Crystal record: Ca2CdSbBr3 (P4/mmm)

Ca2CdSbBr3 was derived from Ca3SbBr3 (Pm-3m; itself a constructed crystal) by replacing 33.3% of the Ca by Cd in an ordered pattern.

We optimised the atoms and lattice with plane-wave r2SCAN in VASP, keeping the symmetry. For comparison we relaxed it with PBEsol (VASP), the machine-learned potential SevenNet-0 and mBEEF (VASP).

Computing times, on virtual CPUs of a shared Intel Xeon server
Method | k-points | One run
r2SCAN (VASP) | 7×7×7 | 4.3 min on 1 CPU
PBEsol (VASP) | 7×7×7 | 2.2 min on 1 CPU
SCAN (VASP) | 7×7×7 | 4.2 min on 4 CPUs
mBEEF (VASP) | 7×7×7 | 4.2 min on 2 CPUs
HSE06 (VASP) | 4×4×4 | 14 min on 16 CPUs
HSEsol (VASP) | 4×4×4 | 13 min on 16 CPUs
SevenNet-0 | n/a | under 1 s on 1 CPU
One run is the wall time to compute the 7-atom cell from scratch, at fixed geometry with those k-points, plus any analysis of its bands, orbitals and charges, which differs between methods.

A machine-learned potential finds that this structure, once disturbed, distorts and gains at least 9 meV per atom. The formation energy's elemental references include the Br2 molecule. Optical values are for the mean permittivity over polarisations, from direct transitions, broadened by 0.1 eV or more, and lack excitons, local fields and phonons. They have a k-mesh of their own (12×12×12), which can leave them a few per cent off. In tests on transparent crystals, the index at 589 nm was typically 11% too high in PBEsol and 6% too high in r2SCAN. In tests on known crystals, the index and extinction at 193 nm were typically 0.1 off, and at times 0.6. mBEEF is a meta-GGA that was fitted to molecules, solids and adsorption together. The density of states is a broadened average over interpolated bands, and can be 20% or more from the value at the Fermi level itself.

data_Ca2CdSbBr3
_symmetry_space_group_name_H-M 'P4/mmm'
_symmetry_Int_Tables_number 123
_cell_length_a 6.237
_cell_length_b 6.237
_cell_length_c 5.712
_cell_angle_alpha 90
_cell_angle_beta 90
_cell_angle_gamma 90
loop_
_atom_site_label
_atom_site_fract_x
_atom_site_fract_y
_atom_site_fract_z
Cd1 0.5 0.5 0
Ca1 0 0.5 0.5
Br1 0 0 0.5
Br2 0 0.5 0
Sb1 0.5 0.5 0.5

Property | r2SCAN | PBEsol | SevenNet-0 | mBEEF
Formation energy (eV/atom) | −1.598 | −1.387 | −1.406 | n/a
Volume per atom (Å³) | 31.74 | 30.65 | 32.82 | 32.63
Reflectance at 589 nm (%) | 19.6 | 24.8 | n/a | 19.5
Refractive index at 589 nm | 2.50 | 2.82 | n/a | 2.34
Extinction coefficient at 193 nm | 1.23 | 1.39 | n/a | 1.03
Bulk modulus (GPa) | n/a | 35 | 32 | n/a
Density of states within 0.4 eV of E_F (states/eV per atom) | 0.16 | 0.17 | n/a | 0.20
Shear modulus (GPa) | n/a | 18 | 12 | n/a

It has no band gap in r2SCAN, and the states at the Fermi level are mainly Sb p.

At 0 K, SevenNet-0 finds it unstable, with imaginary vibration at the zone centre (down to 26i cm⁻¹).